Relaxed crystal structures

ScNb(PO4)2(SO4) (Cc), relaxed in r2SCANh:
{"group": "Cc", "cell": {"a": 15.159, "b": 8.743, "c": 9.063, "beta": 124.84}, "sites": [["Sc", "4a", -0.0062, 0.2486, -0.0105], ["Nb", "4a", 0.2133, 0.2603, 0.6391], ["P", "4a", 0.1074, 0.4688, 0.8155], ["P", "4a", 0.4615, 0.3879, 0.8089], ["S", "4a", 0.2465, 0.0955, 0.3237], ["O", "4a", 0.0529, 0.3591, 0.8641], ["O", "4a", 0.0345, 0.4348, 0.1554], ["O", "4a", 0.066, 0.1884, 0.4718], ["O", "4a", 0.1505, 0.1649, 0.1735], ["O", "4a", 0.1873, 0.4267, 0.4808], ["O", "4a", 0.1828, 0.3759, 0.7803], ["O", "4a", 0.2543, 0.1191, 0.4923], ["O", "4a", 0.2418, 0.0733, 0.7961], ["O", "4a", 0.3397, 0.1542, 0.3355], ["O", "4a", 0.3649, 0.304, 0.793], ["O", "4a", 0.4586, 0.4464, 0.3459], ["O", "4a", 0.4529, 0.3605, 0.6388]]}

Sc4Nb4(TeO4)(PO4)8(SO4)3 (P1), relaxed in r2SCANh:
{"group": "P1", "cell": {"a": 8.775, "b": 8.75, "c": 15.652, "alpha": 105.46, "beta": 89.68, "gamma": 120.16}, "sites": [["Sc", "1a", 0.7464, 0.9956, 0.4922], ["Sc", "1a", -0.0035, 0.4784, 0.25], ["Sc", "1a", 0.2531, 0.9984, 0.9987], ["Sc", "1a", 0.5044, 0.4978, 0.7419], ["Nb", "1a", 0.3722, 0.2189, 0.3299], ["Nb", "1a", 0.5729, 0.7027, 0.0643], ["Nb", "1a", 0.8612, 0.2087, 0.8177], ["Nb", "1a", 0.0986, 0.7147, 0.5746], ["P", "1a", 0.7728, 0.5985, 0.4154], ["P", "1a", 0.5757, 0.0928, 0.1603], ["P", "1a", 0.327, 0.8764, 0.403], ["P", "1a", 0.3041, 0.3776, 0.1636], ["P", "1a", 0.2635, 0.5983, 0.9018], ["P", "1a", 0.0842, 0.1032, 0.6557], ["P", "1a", 0.8228, 0.8814, 0.9082], ["P", "1a", 0.8011, 0.3815, 0.6516], ["Te", "1a", 0.0063, 0.8122, 0.1636], ["S", "1a", 0.0807, 0.3316, 0.4205], ["S", "1a", 0.5113, 0.8258, 0.6611], ["S", "1a", 0.5637, 0.3284, 0.9076], ["O", "1a", 0.7489, 0.7597, 0.4289], ["O", "1a", 0.771, 0.224, 0.1911], ["O", "1a", 0.4973, 0.1065, 0.0805], ["O", "1a", 0.8602, 0.5626, 0.3377], ["O", "1a", 0.3703, 0.3645, 0.2526], ["O", "1a", 0.227, 0.8264, 0.4845], ["O", "1a", 0.1462, 0.825, 0.0796], ["O", "1a", 0.0629, 0.3855, 0.3435], ["O", "1a", 0.4737, 0.1119, 0.2421], ["O", "1a", 0.8762, 0.6153, 0.5021], ["O", "1a", 0.5859, 0.4188, 0.4031], ["O", "1a", 0.5392, 0.8889, 0.1384], ["O", "1a", 0.1179, 1.0082, 0.265], ["O", "1a", 0.1176, 0.4788, 0.5044], ["O", "1a", 0.2384, 0.3097, 0.4178], ["O", "1a", 0.8157, 0.8271, 0.1343], ["O", "1a", 0.9106, 0.5818, 0.1693], ["O", "1a", 0.9222, 0.1563, 0.4171], ["O", "1a", 0.3512, 0.0665, 0.4036], ["O", "1a", 0.4691, 0.5329, 0.1351], ["O", "1a", 0.1687, 0.4343, 0.1772], ["O", "1a", 0.5074, 0.9007, 0.4182], ["O", "1a", 0.2145, 0.7389, 0.3155], ["O", "1a", 0.2322, 0.1941, 0.0929], ["O", "1a", 0.2614, 0.7736, 0.922], ["O", "1a", 0.2711, 0.2618, 0.6735], ["O", "1a", 0.9721, 0.0739, 0.5752], ["O", "1a", 0.3496, 0.5648, 0.8228], ["O", "1a", 0.8395, 0.3279, 0.7333], ["O", "1a", 0.6989, 0.8426, 0.9819], ["O", "1a", 0.6002, 0.8721, 0.5862], ["O", "1a", 0.5194, 0.3498, 0.8246], ["O", "1a", 0.9883, 0.1193, 0.7401], ["O", "1a", 0.353, 0.5891, 0.9852], ["O", "1a", 0.0676, 0.4279, 0.8863], ["O", "1a", 0.0906, 0.9218, 0.6447], ["O", "1a", 0.6134, 0.9737, 0.7463], ["O", "1a", 0.6321, 0.5011, 0.9831], ["O", "1a", 0.7087, 0.2864, 0.8982], ["O", "1a", 0.3358, 0.8122, 0.6507], ["O", "1a", 0.4817, 0.6494, 0.6642], ["O", "1a", 0.4071, 0.1761, 0.926], ["O", "1a", 0.8478, 0.0634, 0.8936], ["O", "1a", 0.979, 0.5619, 0.6504], ["O", "1a", 0.6582, 0.427, 0.6656], ["O", "1a", 0.001, 0.9152, 0.9402], ["O", "1a", 0.7286, 0.7277, 0.8219], ["O", "1a", 0.7586, 0.2317, 0.566]]}

Sc4Nb3Sb(PO4)8(SO4)4 (P1), relaxed in r2SCANh:
{"group": "P1", "cell": {"a": 8.671, "b": 8.68, "c": 15.686, "alpha": 105.26, "beta": 90.35, "gamma": 119.89}, "sites": [["Sc", "1a", 0.7424, 0.9939, 0.4898], ["Sc", "1a", -0.0018, 0.4972, 0.2507], ["Sc", "1a", 0.2452, 1, 0.9951], ["Sc", "1a", 0.4983, 0.4971, 0.7446], ["Sb", "1a", 0.3638, 0.2096, 0.3164], ["Nb", "1a", 0.5978, 0.7152, 0.069], ["Nb", "1a", 0.8679, 0.2128, 0.8167], ["Nb", "1a", 0.0986, 0.717, 0.569], ["P", "1a", 0.7537, 0.5899, 0.4056], ["P", "1a", 0.577, 0.0974, 0.1626], ["P", "1a", 0.33, 0.8969, 0.4077], ["P", "1a", 0.3121, 0.3855, 0.1608], ["P", "1a", 0.2657, 0.6024, 0.9045], ["P", "1a", 0.0779, 0.0961, 0.6582], ["P", "1a", 0.8304, 0.8885, 0.9064], ["P", "1a", 0.8069, 0.3826, 0.6537], ["S", "1a", 0.0143, 0.835, 0.1611], ["S", "1a", 0.0713, 0.3253, 0.4097], ["S", "1a", 0.5111, 0.8263, 0.6556], ["S", "1a", 0.5639, 0.3279, 0.9091], ["O", "1a", 0.7105, 0.7406, 0.4236], ["O", "1a", 0.7613, 0.2651, 0.1791], ["O", "1a", 0.4559, 0.0647, 0.0841], ["O", "1a", 0.8408, 0.5737, 0.3248], ["O", "1a", 0.4073, 0.3651, 0.2393], ["O", "1a", 0.2515, 0.8635, 0.4955], ["O", "1a", 0.0771, 0.8531, 0.0777], ["O", "1a", -0.0173, 0.3373, 0.3355], ["O", "1a", 0.4831, 0.0909, 0.2479], ["O", "1a", 0.8843, 0.6266, 0.4895], ["O", "1a", 0.5821, 0.3981, 0.4006], ["O", "1a", 0.5948, 0.92, 0.1449], ["O", "1a", 0.1169, 1.0182, 0.2358], ["O", "1a", 0.1232, 0.4853, 0.4903], ["O", "1a", 0.2477, 0.3406, 0.3892], ["O", "1a", 0.8263, 0.7929, 0.1539], ["O", "1a", 1.0254, 0.6898, 0.1834], ["O", "1a", 0.9579, 0.148, 0.4254], ["O", "1a", 0.2973, 0.0529, 0.3937], ["O", "1a", 0.4692, 0.5609, 0.1415], ["O", "1a", 0.166, 0.4214, 0.1889], ["O", "1a", 0.5268, 0.9639, 0.4187], ["O", "1a", 0.2209, 0.7192, 0.3331], ["O", "1a", 0.2495, 0.2244, 0.0779], ["O", "1a", 0.2252, 0.7545, 0.9262], ["O", "1a", 0.259, 0.2675, 0.6731], ["O", "1a", 0.9497, 0.0496, 0.5795], ["O", "1a", 0.3518, 0.5874, 0.8235], ["O", "1a", 0.8801, 0.3479, 0.7339], ["O", "1a", 0.748, 0.8564, 0.9933], ["O", "1a", 0.5694, 0.8553, 0.5724], ["O", "1a", 0.4808, 0.3468, 0.8354], ["O", "1a", 0.9882, 0.1058, 0.7447], ["O", "1a", 0.3844, 0.6228, 0.9879], ["O", "1a", 0.0848, 0.4116, 0.8924], ["O", "1a", 0.1007, 0.9238, 0.6472], ["O", "1a", 0.6186, 0.9964, 0.733], ["O", "1a", 0.6239, 0.4897, 0.9905], ["O", "1a", 0.7285, 0.3235, 0.8868], ["O", "1a", 0.3225, 0.7846, 0.6515], ["O", "1a", 0.5179, 0.6702, 0.6683], ["O", "1a", 0.4398, 0.1546, 0.926], ["O", "1a", 0.8133, 0.051, 0.8904], ["O", "1a", 0.9686, 0.5642, 0.6423], ["O", "1a", 0.6547, 0.4121, 0.6772], ["O", "1a", 0.0258, 0.9509, 0.9205], ["O", "1a", 0.7227, 0.7158, 0.8291], ["O", "1a", 0.7604, 0.2294, 0.5693]]}

BiSc3Nb4(PO4)8(SO4)4 (P1), relaxed in r2SCANh:
{"group": "P1", "cell": {"a": 8.742, "b": 8.753, "c": 15.609, "alpha": 105.31, "beta": 90.45, "gamma": 119.6}, "sites": [["Bi", "1a", 0.7514, 0.9983, 0.4771], ["Sc", "1a", -0.0008, 0.4947, 0.2532], ["Sc", "1a", 0.2433, 0.995, 0.9908], ["Sc", "1a", 0.4984, 0.4969, 0.7362], ["Nb", "1a", 0.3694, 0.2085, 0.3121], ["Nb", "1a", 0.5973, 0.7082, 0.0632], ["Nb", "1a", 0.8745, 0.2183, 0.8212], ["Nb", "1a", 0.1071, 0.7228, 0.5752], ["P", "1a", 0.7602, 0.5696, 0.4127], ["P", "1a", 0.5784, 0.0928, 0.1556], ["P", "1a", 0.3047, 0.9001, 0.4104], ["P", "1a", 0.3042, 0.3785, 0.1527], ["P", "1a", 0.2679, 0.6013, 0.8989], ["P", "1a", 0.0842, 0.0974, 0.6619], ["P", "1a", 0.8299, 0.8842, 0.9022], ["P", "1a", 0.8162, 0.3919, 0.6552], ["S", "1a", 0.0129, 0.8252, 0.1554], ["S", "1a", 0.1205, 0.3723, 0.4195], ["S", "1a", 0.5154, 0.8335, 0.6559], ["S", "1a", 0.5614, 0.3235, 0.9041], ["O", "1a", 0.6952, 0.6997, 0.4421], ["O", "1a", 0.763, 0.2571, 0.1844], ["O", "1a", 0.4729, 0.0795, 0.0757], ["O", "1a", 0.8515, 0.5806, 0.3323], ["O", "1a", 0.393, 0.3443, 0.2276], ["O", "1a", 0.2228, 0.8786, 0.4982], ["O", "1a", 0.0823, 0.8344, 0.0717], ["O", "1a", -0.0041, 0.3522, 0.3487], ["O", "1a", 0.4695, 0.0821, 0.2358], ["O", "1a", 0.8841, 0.5901, 0.4937], ["O", "1a", 0.5905, 0.3682, 0.3894], ["O", "1a", 0.5887, 0.9126, 0.1363], ["O", "1a", 0.1129, 1.006, 0.226], ["O", "1a", 0.1874, 0.5503, 0.4922], ["O", "1a", 0.2777, 0.3757, 0.3817], ["O", "1a", 0.8249, 0.7834, 0.1424], ["O", "1a", 1.0128, 0.6786, 0.1819], ["O", "1a", 1.0414, 0.2217, 0.4571], ["O", "1a", 0.2685, 0.0408, 0.3817], ["O", "1a", 0.4619, 0.5504, 0.1333], ["O", "1a", 0.1673, 0.4236, 0.1872], ["O", "1a", 0.5018, 0.9859, 0.4273], ["O", "1a", 0.2134, 0.7177, 0.3381], ["O", "1a", 0.2327, 0.216, 0.0693], ["O", "1a", 0.2537, 0.7693, 0.9189], ["O", "1a", 0.2701, 0.2497, 0.6671], ["O", "1a", 0.9489, 0.0547, 0.5875], ["O", "1a", 0.3321, 0.5561, 0.8132], ["O", "1a", 0.8646, 0.3433, 0.737], ["O", "1a", 0.7457, 0.8489, 0.9882], ["O", "1a", 0.5718, 0.8698, 0.5733], ["O", "1a", 0.5143, 0.3578, 0.8254], ["O", "1a", 1.0137, 0.1341, 0.7528], ["O", "1a", 0.3875, 0.6165, 0.9799], ["O", "1a", 0.0795, 0.4307, 0.8967], ["O", "1a", 0.0831, 0.9133, 0.6526], ["O", "1a", 0.6372, 0.9852, 0.7364], ["O", "1a", 0.6227, 0.4851, 0.9854], ["O", "1a", 0.7149, 0.2944, 0.8926], ["O", "1a", 0.3397, 0.823, 0.6588], ["O", "1a", 0.4936, 0.6592, 0.6581], ["O", "1a", 0.4121, 0.1598, 0.9162], ["O", "1a", 0.8419, 0.0661, 0.8966], ["O", "1a", 0.9944, 0.56, 0.6465], ["O", "1a", 0.6791, 0.446, 0.6735], ["O", "1a", 0.0139, 0.9146, 0.9126], ["O", "1a", 0.7072, 0.7306, 0.8209], ["O", "1a", 0.7605, 0.2374, 0.5701]]}

LaSc3Nb4(PO4)8(SO4)4 (P1), relaxed in r2SCANh:
{"group": "P1", "cell": {"a": 8.793, "b": 8.841, "c": 15.539, "alpha": 105.7, "beta": 89.54, "gamma": 120.24}, "sites": [["La", "1a", 0.7516, 0.987, 0.4683], ["Sc", "1a", -0.0016, 0.4903, 0.2351], ["Sc", "1a", 0.246, 0.9941, 0.9956], ["Sc", "1a", 0.5044, 0.5002, 0.7449], ["Nb", "1a", 0.3656, 0.2147, 0.3214], ["Nb", "1a", 0.592, 0.7123, 0.0695], ["Nb", "1a", 0.8646, 0.2125, 0.8196], ["Nb", "1a", 0.0959, 0.7139, 0.5729], ["P", "1a", 0.7739, 0.5638, 0.4057], ["P", "1a", 0.5826, 0.0948, 0.1563], ["P", "1a", 0.2947, 0.8752, 0.3979], ["P", "1a", 0.3096, 0.3866, 0.1556], ["P", "1a", 0.2653, 0.5957, 0.9095], ["P", "1a", 0.0904, 0.1017, 0.6577], ["P", "1a", 0.8272, 0.8859, 0.9055], ["P", "1a", 0.8069, 0.3894, 0.6564], ["S", "1a", 0.0028, 0.8252, 0.1609], ["S", "1a", 0.0968, 0.3657, 0.4051], ["S", "1a", 0.5104, 0.8246, 0.6601], ["S", "1a", 0.5692, 0.3292, 0.9111], ["O", "1a", 0.7912, 0.7396, 0.4042], ["O", "1a", 0.7759, 0.2374, 0.1703], ["O", "1a", 0.475, 0.0752, 0.0762], ["O", "1a", 0.8379, 0.4775, 0.3306], ["O", "1a", 0.3547, 0.3478, 0.2419], ["O", "1a", 0.2012, 0.8366, 0.4821], ["O", "1a", 0.0999, 0.8453, 0.0851], ["O", "1a", 0.1301, 0.4483, 0.3337], ["O", "1a", 0.4931, 0.1259, 0.2427], ["O", "1a", 0.8658, 0.5888, 0.4986], ["O", "1a", 0.5707, 0.4184, 0.3996], ["O", "1a", 0.5686, 0.905, 0.1453], ["O", "1a", 0.1123, 0.9816, 0.2431], ["O", "1a", 0.142, 0.5035, 0.495], ["O", "1a", 0.218, 0.293, 0.4048], ["O", "1a", 0.8393, 0.8315, 0.1434], ["O", "1a", 0.9418, 0.6463, 0.1721], ["O", "1a", 0.9143, 0.2135, 0.3917], ["O", "1a", 0.3397, 0.0716, 0.4], ["O", "1a", 0.4874, 0.5547, 0.145], ["O", "1a", 0.1742, 0.4431, 0.1663], ["O", "1a", 0.4631, 0.8737, 0.4064], ["O", "1a", 0.1725, 0.75, 0.3112], ["O", "1a", 0.254, 0.2213, 0.0759], ["O", "1a", 0.2438, 0.7578, 0.9282], ["O", "1a", 0.2812, 0.2509, 0.6834], ["O", "1a", 0.999, 0.0888, 0.5737], ["O", "1a", 0.3552, 0.568, 0.8308], ["O", "1a", 0.8513, 0.344, 0.7405], ["O", "1a", 0.7175, 0.8419, 0.9851], ["O", "1a", 0.6063, 0.8473, 0.5844], ["O", "1a", 0.5337, 0.3649, 0.8307], ["O", "1a", 0.9853, 0.1197, 0.7387], ["O", "1a", 0.3677, 0.6044, 0.9952], ["O", "1a", 0.0761, 0.4169, 0.8937], ["O", "1a", 0.0775, 0.9118, 0.6454], ["O", "1a", 0.6149, 0.9815, 0.743], ["O", "1a", 0.6257, 0.4913, 0.9919], ["O", "1a", 0.7207, 0.2975, 0.9027], ["O", "1a", 0.343, 0.8245, 0.6418], ["O", "1a", 0.4601, 0.6505, 0.6737], ["O", "1a", 0.4143, 0.1654, 0.9209], ["O", "1a", 0.8405, 0.0634, 0.8954], ["O", "1a", 0.9874, 0.5599, 0.6488], ["O", "1a", 0.6718, 0.445, 0.6722], ["O", "1a", 0.0096, 0.9226, 0.9293], ["O", "1a", 0.7262, 0.7343, 0.8195], ["O", "1a", 0.7528, 0.2315, 0.573]]}

Sc4Nb4(PO4)8(SO4)3(SeO4) (P1), relaxed in r2SCANh:
{"group": "P1", "cell": {"a": 8.746, "b": 8.754, "c": 15.696, "alpha": 105.58, "beta": 89.56, "gamma": 120.18}, "sites": [["Sc", "1a", 0.747, 0.9964, 0.4939], ["Sc", "1a", 0.0001, 0.491, 0.2468], ["Sc", "1a", 0.2488, 0.9986, 0.9977], ["Sc", "1a", 0.5029, 0.4985, 0.7431], ["Nb", "1a", 0.3673, 0.2164, 0.3241], ["Nb", "1a", 0.5814, 0.7081, 0.0657], ["Nb", "1a", 0.8606, 0.2106, 0.818], ["Nb", "1a", 0.094, 0.7141, 0.5711], ["P", "1a", 0.7689, 0.5979, 0.4128], ["P", "1a", 0.579, 0.0985, 0.1572], ["P", "1a", 0.3262, 0.8811, 0.404], ["P", "1a", 0.3055, 0.385, 0.1599], ["P", "1a", 0.2641, 0.5977, 0.9063], ["P", "1a", 0.0824, 0.1021, 0.6551], ["P", "1a", 0.8229, 0.8817, 0.9058], ["P", "1a", 0.8029, 0.3849, 0.6539], ["Se", "1a", 0.0057, 0.8207, 0.162], ["S", "1a", 0.0706, 0.3281, 0.4131], ["S", "1a", 0.5099, 0.8263, 0.6605], ["S", "1a", 0.5623, 0.3268, 0.9077], ["O", "1a", 0.747, 0.7604, 0.427], ["O", "1a", 0.7731, 0.2412, 0.1837], ["O", "1a", 0.4894, 0.0975, 0.0767], ["O", "1a", 0.8596, 0.5636, 0.3362], ["O", "1a", 0.3606, 0.3576, 0.2469], ["O", "1a", 0.2193, 0.8351, 0.4836], ["O", "1a", 0.1316, 0.8388, 0.0855], ["O", "1a", 0.045, 0.3698, 0.3335], ["O", "1a", 0.4779, 0.1164, 0.2395], ["O", "1a", 0.8683, 0.6111, 0.4998], ["O", "1a", 0.5791, 0.4184, 0.3979], ["O", "1a", 0.5568, 0.9014, 0.1396], ["O", "1a", 0.1115, 0.9938, 0.2549], ["O", "1a", 0.1163, 0.4841, 0.4945], ["O", "1a", 0.2263, 0.3018, 0.409], ["O", "1a", 0.832, 0.8328, 0.1339], ["O", "1a", 0.9268, 0.6185, 0.1734], ["O", "1a", 0.9125, 0.1581, 0.4165], ["O", "1a", 0.3454, 0.0655, 0.3982], ["O", "1a", 0.4788, 0.5479, 0.1402], ["O", "1a", 0.1693, 0.4411, 0.1731], ["O", "1a", 0.5079, 0.9117, 0.4249], ["O", "1a", 0.2216, 0.7358, 0.3173], ["O", "1a", 0.2417, 0.2112, 0.0839], ["O", "1a", 0.2515, 0.7668, 0.9259], ["O", "1a", 0.2712, 0.2594, 0.6766], ["O", "1a", 0.9784, 0.0789, 0.5734], ["O", "1a", 0.3554, 0.5692, 0.8288], ["O", "1a", 0.8462, 0.3408, 0.7379], ["O", "1a", 0.7024, 0.8405, 0.9808], ["O", "1a", 0.6083, 0.8611, 0.5868], ["O", "1a", 0.5233, 0.3543, 0.8259], ["O", "1a", 0.9816, 0.117, 0.7375], ["O", "1a", 0.3567, 0.5954, 0.991], ["O", "1a", 0.0708, 0.4214, 0.889], ["O", "1a", 0.0834, 0.9178, 0.6437], ["O", "1a", 0.6096, 0.98, 0.7443], ["O", "1a", 0.6243, 0.4947, 0.9853], ["O", "1a", 0.7118, 0.2904, 0.8997], ["O", "1a", 0.3379, 0.8175, 0.6432], ["O", "1a", 0.4693, 0.6504, 0.6697], ["O", "1a", 0.4053, 0.1678, 0.9214], ["O", "1a", 0.8423, 0.0615, 0.8922], ["O", "1a", 0.9809, 0.5599, 0.647], ["O", "1a", 0.6614, 0.4332, 0.667], ["O", "1a", 0.0031, 0.918, 0.9361], ["O", "1a", 0.7291, 0.7286, 0.8198], ["O", "1a", 0.755, 0.2267, 0.5716]]}

Sc3InNb4(PO4)8(SO4)4 (P1), relaxed in r2SCANh:
{"group": "P1", "cell": {"a": 8.722, "b": 8.75, "c": 15.677, "alpha": 105.4, "beta": 89.86, "gamma": 120.11}, "sites": [["In", "1a", 0.7511, 1, 0.4952], ["Sc", "1a", 0.0029, 0.4982, 0.2413], ["Sc", "1a", 0.2501, 0.9988, 0.9965], ["Sc", "1a", 0.5037, 0.5013, 0.7462], ["Nb", "1a", 0.3649, 0.2125, 0.3203], ["Nb", "1a", 0.594, 0.7119, 0.0696], ["Nb", "1a", 0.8643, 0.2103, 0.8173], ["Nb", "1a", 0.0937, 0.7103, 0.5659], ["P", "1a", 0.7682, 0.5976, 0.4065], ["P", "1a", 0.5836, 0.0991, 0.1569], ["P", "1a", 0.329, 0.8806, 0.4009], ["P", "1a", 0.3072, 0.3868, 0.1555], ["P", "1a", 0.2682, 0.5973, 0.9099], ["P", "1a", 0.0843, 0.1014, 0.6553], ["P", "1a", 0.8283, 0.8848, 0.9053], ["P", "1a", 0.8038, 0.3868, 0.654], ["S", "1a", 0.0102, 0.8285, 0.1618], ["S", "1a", 0.0672, 0.3275, 0.4081], ["S", "1a", 0.5096, 0.8253, 0.6605], ["S", "1a", 0.5701, 0.3292, 0.9111], ["O", "1a", 0.7542, 0.7652, 0.4237], ["O", "1a", 0.776, 0.249, 0.1791], ["O", "1a", 0.4837, 0.0855, 0.0759], ["O", "1a", 0.8526, 0.5624, 0.3273], ["O", "1a", 0.3511, 0.3441, 0.2403], ["O", "1a", 0.2204, 0.8337, 0.4796], ["O", "1a", 0.1127, 0.8633, 0.0896], ["O", "1a", 0.0474, 0.3777, 0.3303], ["O", "1a", 0.4849, 0.1174, 0.2397], ["O", "1a", 0.8691, 0.6033, 0.4913], ["O", "1a", 0.5753, 0.4219, 0.3928], ["O", "1a", 0.5735, 0.9084, 0.1422], ["O", "1a", 0.1108, 0.9797, 0.2465], ["O", "1a", 0.1203, 0.4826, 0.4912], ["O", "1a", 0.2166, 0.2901, 0.4023], ["O", "1a", 0.8408, 0.8252, 0.1429], ["O", "1a", 0.9614, 0.6489, 0.1695], ["O", "1a", 0.9028, 0.1612, 0.4099], ["O", "1a", 0.3489, 0.0661, 0.396], ["O", "1a", 0.4859, 0.5585, 0.1462], ["O", "1a", 0.1674, 0.4383, 0.168], ["O", "1a", 0.5089, 0.9056, 0.4202], ["O", "1a", 0.2238, 0.7373, 0.3138], ["O", "1a", 0.2563, 0.2267, 0.0741], ["O", "1a", 0.2382, 0.7555, 0.9319], ["O", "1a", 0.2748, 0.2546, 0.6837], ["O", "1a", 0.995, 0.1003, 0.5739], ["O", "1a", 0.3643, 0.5837, 0.8328], ["O", "1a", 0.8559, 0.3429, 0.7363], ["O", "1a", 0.7198, 0.8404, 0.9843], ["O", "1a", 0.614, 0.8497, 0.5881], ["O", "1a", 0.5255, 0.366, 0.8334], ["O", "1a", 0.9757, 0.1059, 0.7351], ["O", "1a", 0.3685, 0.6004, 0.9941], ["O", "1a", 0.0807, 0.4112, 0.8887], ["O", "1a", 0.077, 0.9115, 0.6366], ["O", "1a", 0.609, 0.9832, 0.7431], ["O", "1a", 0.6256, 0.4875, 0.9929], ["O", "1a", 0.7273, 0.3053, 0.8991], ["O", "1a", 0.3411, 0.8208, 0.6379], ["O", "1a", 0.46, 0.65, 0.6739], ["O", "1a", 0.42, 0.159, 0.9195], ["O", "1a", 0.8367, 0.061, 0.8933], ["O", "1a", 0.9812, 0.5565, 0.6421], ["O", "1a", 0.6681, 0.4425, 0.6725], ["O", "1a", 0.0141, 0.9272, 0.9294], ["O", "1a", 0.7306, 0.7316, 0.8199], ["O", "1a", 0.7394, 0.2254, 0.5713]]}

Sc4TaNb3(PO4)8(SO4)4 (P1), relaxed in r2SCANh:
{"group": "P1", "cell": {"a": 8.739, "b": 8.753, "c": 15.636, "alpha": 105.49, "beta": 89.93, "gamma": 120.04}, "sites": [["Sc", "1a", 0.7486, 0.9989, 0.4943], ["Sc", "1a", 0.0017, 0.5, 0.2442], ["Sc", "1a", 0.2494, 1.0004, 0.9942], ["Sc", "1a", 0.5019, 0.5001, 0.7441], ["Ta", "1a", 0.3631, 0.2093, 0.3185], ["Nb", "1a", 0.5943, 0.7109, 0.0689], ["Nb", "1a", 0.8648, 0.2103, 0.8189], ["Nb", "1a", 0.094, 0.7103, 0.5687], ["P", "1a", 0.767, 0.5971, 0.4074], ["P", "1a", 0.5805, 0.0992, 0.1568], ["P", "1a", 0.3297, 0.8839, 0.4038], ["P", "1a", 0.3043, 0.3849, 0.1542], ["P", "1a", 0.2681, 0.5987, 0.9075], ["P", "1a", 0.0806, 0.0987, 0.657], ["P", "1a", 0.8298, 0.884, 0.9037], ["P", "1a", 0.8041, 0.384, 0.6539], ["S", "1a", 0.0102, 0.8298, 0.1615], ["S", "1a", 0.0686, 0.3279, 0.4109], ["S", "1a", 0.5096, 0.8285, 0.6615], ["S", "1a", 0.5694, 0.3295, 0.9114], ["O", "1a", 0.7379, 0.7559, 0.4315], ["O", "1a", 0.7693, 0.2566, 0.1818], ["O", "1a", 0.4793, 0.085, 0.0759], ["O", "1a", 0.8584, 0.5833, 0.328], ["O", "1a", 0.3557, 0.3396, 0.2361], ["O", "1a", 0.2278, 0.8367, 0.4846], ["O", "1a", 0.1039, 0.8715, 0.0874], ["O", "1a", 0.0237, 0.3699, 0.335], ["O", "1a", 0.4769, 0.1042, 0.2385], ["O", "1a", 0.8733, 0.6023, 0.4904], ["O", "1a", 0.581, 0.4121, 0.3893], ["O", "1a", 0.5802, 0.9131, 0.1396], ["O", "1a", 0.1107, 0.9835, 0.2464], ["O", "1a", 0.1218, 0.4815, 0.4949], ["O", "1a", 0.2278, 0.3076, 0.3981], ["O", "1a", 0.8342, 0.8145, 0.1471], ["O", "1a", 0.9791, 0.6552, 0.1683], ["O", "1a", 0.921, 0.154, 0.4165], ["O", "1a", 0.3355, 0.0612, 0.396], ["O", "1a", 0.4778, 0.562, 0.1462], ["O", "1a", 0.1598, 0.4281, 0.1712], ["O", "1a", 0.5161, 0.9253, 0.4235], ["O", "1a", 0.227, 0.7313, 0.3184], ["O", "1a", 0.2561, 0.2312, 0.0695], ["O", "1a", 0.2373, 0.7564, 0.9314], ["O", "1a", 0.2696, 0.2557, 0.6822], ["O", "1a", 0.9793, 0.0856, 0.5765], ["O", "1a", 0.359, 0.5847, 0.828], ["O", "1a", 0.8557, 0.3383, 0.7359], ["O", "1a", 0.7282, 0.8368, 0.9845], ["O", "1a", 0.6035, 0.8702, 0.5873], ["O", "1a", 0.5247, 0.3728, 0.836], ["O", "1a", 0.9774, 0.1042, 0.7391], ["O", "1a", 0.3739, 0.6039, 0.9906], ["O", "1a", 0.082, 0.4128, 0.8893], ["O", "1a", 0.0793, 0.9122, 0.6395], ["O", "1a", 0.6089, 0.9812, 0.7462], ["O", "1a", 0.6217, 0.4824, 0.9958], ["O", "1a", 0.7282, 0.3093, 0.8987], ["O", "1a", 0.333, 0.8123, 0.6463], ["O", "1a", 0.4778, 0.6531, 0.6676], ["O", "1a", 0.421, 0.1554, 0.9165], ["O", "1a", 0.8357, 0.0618, 0.896], ["O", "1a", 0.9777, 0.5608, 0.646], ["O", "1a", 0.6601, 0.4277, 0.6716], ["O", "1a", 0.0164, 0.926, 0.9233], ["O", "1a", 0.7273, 0.7321, 0.8181], ["O", "1a", 0.7552, 0.2301, 0.5693]]}
